Relaxed structures: Ir2AuZn4

In Ir2AuZn4, every Au atom was replaced by Cu, Ag or Pt. Each began in the structure of Ir2AuZn4, and the atoms and the lattice relaxed within its symmetry.

Ir2AuZn4 (Cmmm), relaxed in r2SCAN+SOC:
{"group": "Cmmm", "cell": {"a": 5.894, "b": 8.579, "c": 4.24}, "sites": [["Au", "2c", 0, 0.5, 0.5], ["Ir", "4i", 0, 0.2677, 0], ["Zn", "4f", 0.25, 0.25, 0.5], ["Zn", "4g", 0.2108, 0, 0]]}

Ir2CuZn4 (Cmmm), relaxed in PBEsol:
{"group": "Cmmm", "cell": {"a": 5.952, "b": 8.224, "c": 4.098}, "sites": [["Cu", "2c", 0, 0.5, 0.5], ["Ir", "4i", 0, 0.2776, 0], ["Zn", "4f", 0.25, 0.25, 0.5], ["Zn", "4g", 0.2069, 0, 0]]}

Ir2CuZn4 (Cmmm), relaxed in r2SCAN+SOC:
{"group": "Cmmm", "cell": {"a": 5.962, "b": 8.259, "c": 4.12}, "sites": [["Cu", "2c", 0, 0.5, 0.5], ["Ir", "4i", 0, 0.2772, 0], ["Zn", "4f", 0.25, 0.25, 0.5], ["Zn", "4g", 0.2073, 0, 0]]}

Ir2AgZn4 (Cmmm), relaxed in PBEsol:
{"group": "Cmmm", "cell": {"a": 5.839, "b": 8.549, "c": 4.228}, "sites": [["Ag", "2c", 0, 0.5, 0.5], ["Ir", "4i", 0, 0.2678, 0], ["Zn", "4f", 0.25, 0.25, 0.5], ["Zn", "4g", 0.2125, 0, 0]]}

Ir2AgZn4 (Cmmm), relaxed in r2SCAN+SOC:
{"group": "Cmmm", "cell": {"a": 5.842, "b": 8.604, "c": 4.256}, "sites": [["Ag", "2c", 0, 0.5, 0.5], ["Ir", "4i", 0, 0.2668, 0], ["Zn", "4f", 0.25, 0.25, 0.5], ["Zn", "4g", 0.2134, 0, 0]]}

Ir2PtZn4 (Cmmm), relaxed in PBEsol:
{"group": "Cmmm", "cell": {"a": 5.842, "b": 8.437, "c": 4.211}, "sites": [["Ir", "4i", 0, 0.267, 0], ["Pt", "2c", 0, 0.5, 0.5], ["Zn", "4f", 0.25, 0.25, 0.5], ["Zn", "4g", 0.2158, 0, 0]]}

Ir2PtZn4 (Cmmm), relaxed in r2SCAN+SOC:
{"group": "Cmmm", "cell": {"a": 5.855, "b": 8.474, "c": 4.232}, "sites": [["Ir", "4i", 0, 0.2667, 0], ["Pt", "2c", 0, 0.5, 0.5], ["Zn", "4f", 0.25, 0.25, 0.5], ["Zn", "4g", 0.216, 0, 0]]}

Ir2CuZn4 (Cmmm), held on the lattice of Ir2AuZn4, relaxed in r2SCAN:
{"group": "Cmmm", "cell": {"a": 5.913, "b": 8.575, "c": 4.233}, "sites": [["Cu", "2c", 0, 0.5, 0.5], ["Ir", "4i", 0, 0.2737, 0], ["Zn", "4f", 0.25, 0.25, 0.5], ["Zn", "4g", 0.2139, 0, 0]]}

Ir2CuZn4 (Cmmm), held on the lattice of Ir2AuZn4, relaxed in PBEsol:
{"group": "Cmmm", "cell": {"a": 5.882, "b": 8.543, "c": 4.218}, "sites": [["Cu", "2c", 0, 0.5, 0.5], ["Ir", "4i", 0, 0.2741, 0], ["Zn", "4f", 0.25, 0.25, 0.5], ["Zn", "4g", 0.2134, 0, 0]]}

Ir2CuZn4 (Cmmm), held on the lattice of Ir2AuZn4, relaxed in r2SCAN+SOC:
{"group": "Cmmm", "cell": {"a": 5.894, "b": 8.579, "c": 4.24}, "sites": [["Cu", "2c", 0, 0.5, 0.5], ["Ir", "4i", 0, 0.2736, 0], ["Zn", "4f", 0.25, 0.25, 0.5], ["Zn", "4g", 0.214, 0, 0]]}
